Relaxed crystal structures

U4CoGa12 (Im-3m), relaxed in r2SCAN:
{"group": "Im-3m", "cell": {"a": 8.551}, "sites": [["U", "8c", 0.25, 0.25, 0.25], ["Co", "2a", 0, 0, 0], ["Ga", "12d", 0.25, 0, 0.5], ["Ga", "12e", 0.2816, 0, 0]]}

Sc4NiPt6Ga6 (Im-3m), relaxed in r2SCAN:
{"group": "Im-3m", "cell": {"a": 8.18}, "sites": [["Sc", "8c", 0.25, 0.25, 0.25], ["Ni", "2a", 0, 0, 0], ["Pt", "12d", 0.25, 0, 0.5], ["Ga", "12e", 0.3033, 0, 0]]}
